Relaxed surfaces of DyCuIn (F-43m)

Miller indices refer to the conventional cell with roughly a = 6.5 Å. A slab's termination, or an adsorbate's site, needn't be the most stable one. Unless it was free, the lattice is the bulk crystal's, which may come from another functional.

A (110) slab (4 Cu, 4 Dy and 4 In atoms), relaxed in RPBE:
12
Lattice="4.677 0 0 0 6.6142 0 0 0 22.3555" pbc="T T F"
Cu 2.338 1.7 7.766
In 0 3.1 7.799
Dy 0 6.488 7.806
In 2.338 0.075 10.01
Dy 2.338 3.444 10.011
Cu 0 5.036 10.073
Dy 0 0.137 12.345
Cu 2.338 1.729 12.282
In 0 3.382 12.345
Dy 2.338 3.181 14.55
Cu 0 5.007 14.589
In 2.338 6.407 14.557

A (110) slab with Cl added as an adsorbate (1 Cl, 8 Cu, 8 Dy and 8 In atoms), relaxed in RPBE with the first 12 atoms held:
25
Lattice="4.677 6.6142 0 -4.677 6.6142 0 0 0 22.3555" pbc="T T F"
In 0 3.1 6.549
Cu -2.338 8.314 6.516
Cu 2.338 8.314 6.516
In 0 9.714 6.549
Dy 0 6.488 6.556
Dy 0 13.103 6.556
Dy -2.338 3.444 8.761
Dy 2.338 3.444 8.761
Cu 0 5.036 8.823
In -2.338 6.689 8.76
In 2.338 6.689 8.76
Cu 0 11.65 8.823
Dy 0 0.146 11.066
In 0 3.419 11.057
Dy 0 6.769 11.061
Cu -2.353 8.351 11.066
Cu 2.353 8.351 11.066
In 0 9.995 11.157
In -2.361 6.364 13.222
In 2.361 6.364 13.222
Cu 0 5.135 13.318
Cu 0 11.575 13.337
Dy -2.16 3.146 13.417
Dy 2.16 3.146 13.417
Cl 0 3.117 15.165

A (110) slab with Cl added as an adsorbate (1 Cl, 8 Cu, 8 Dy and 8 In atoms), relaxed in RPBE with the first 12 atoms held:
25
Lattice="4.677 6.6142 0 -4.677 6.6142 0 0 0 22.3555" pbc="T T F"
In 0 3.1 6.549
Cu -2.338 8.314 6.516
Cu 2.338 8.314 6.516
In 0 9.714 6.549
Dy 0 6.488 6.556
Dy 0 13.103 6.556
Dy -2.338 3.444 8.761
Dy 2.338 3.444 8.761
Cu 0 5.036 8.823
In -2.338 6.689 8.76
In 2.338 6.689 8.76
Cu 0 11.65 8.823
Cu 2.338 8.353 11.032
Dy 0.009 0.155 11.061
In 0.015 3.389 11.096
Dy -0.009 6.769 11.061
Cu -2.338 8.356 11.081
In -0.015 10.004 11.096
Cu 0 5.072 13.302
In -2.338 6.455 13.309
In 2.338 6.47 13.265
Dy 2.338 9.847 13.282
Cu 0 11.686 13.302
Dy -2.338 9.86 13.402
Cl -2.338 8.398 15.509

A (110) slab with OH added as an adsorbate (8 Cu, 8 Dy, 1 H, 8 In and 1 O atoms), relaxed in RPBE with the first 12 atoms held:
26
Lattice="4.677 6.6142 0 -4.677 6.6142 0 0 0 22.3555" pbc="T T F"
In 0 3.1 6.549
Cu -2.338 8.314 6.516
Cu 2.338 8.314 6.516
In 0 9.714 6.549
Dy 0 6.488 6.556
Dy 0 13.103 6.556
Dy -2.338 3.444 8.761
Dy 2.338 3.444 8.761
Cu 0 5.036 8.823
In -2.338 6.689 8.76
In 2.338 6.689 8.76
Cu 0 11.65 8.823
Dy 0 0.176 11.039
In 0 10.041 11.021
Dy 0 6.761 11.086
Cu -2.324 8.355 11.078
Cu 2.324 8.355 11.078
In 0 3.389 11.203
In -2.302 6.314 13.251
In 2.302 6.314 13.251
Cu 0 11.793 13.275
Cu 0 4.925 13.39
Dy -1.965 9.695 13.478
Dy 1.965 9.695 13.478
O 0 9.683 14.722
H 0 10.055 15.621

A (110) slab with OH added as an adsorbate (8 Cu, 8 Dy, 1 H, 8 In and 1 O atoms), relaxed in RPBE with the first 12 atoms held:
26
Lattice="4.677 6.6142 0 -4.677 6.6142 0 0 0 22.3555" pbc="T T F"
In 0 3.1 6.549
Cu -2.338 8.314 6.516
Cu 2.338 8.314 6.516
In 0 9.714 6.549
Dy 0 6.488 6.556
Dy 0 13.103 6.556
Dy -2.338 3.444 8.761
Dy 2.338 3.444 8.761
Cu 0 5.036 8.823
In -2.338 6.689 8.76
In 2.338 6.689 8.76
Cu 0 11.65 8.823
Cu 2.339 8.348 11.037
Dy 0.012 0.144 11.071
In 0.017 3.39 11.095
Dy -0.01 6.76 11.068
Cu -2.337 8.351 11.075
In -0.018 10.006 11.097
Cu 0.006 5.091 13.342
In 2.337 6.496 13.307
Dy 2.337 9.884 13.257
Cu -0.002 11.711 13.349
In -2.333 6.496 13.353
Dy -2.343 9.835 13.416
O -2.337 8.399 14.972
H -2.578 8.082 15.852

A (110) slab (8 Cu, 8 Dy and 8 In atoms), relaxed in RPBE with the first 12 atoms held:
24
Lattice="4.677 6.6142 0 -4.677 6.6142 0 0 0 22.3555" pbc="T T F"
In 0 3.1 6.549
Cu -2.338 8.314 6.516
Cu 2.338 8.314 6.516
In 0 9.714 6.549
Dy 0 6.488 6.556
Dy 0 13.103 6.556
Dy -2.338 3.444 8.761
Dy 2.338 3.444 8.761
Cu 0 5.036 8.823
In -2.338 6.689 8.76
In 2.338 6.689 8.76
Cu 0 11.65 8.823
Cu -2.339 8.339 11.034
Cu 2.339 8.339 11.034
Dy 0 0.138 11.102
In 0 3.382 11.095
Dy 0 6.753 11.099
In 0 9.998 11.093
Cu 0 4.999 13.337
In -2.336 6.412 13.313
In 2.336 6.412 13.313
Dy -2.336 9.794 13.304
Dy 2.336 9.794 13.304
Cu 0 11.614 13.34
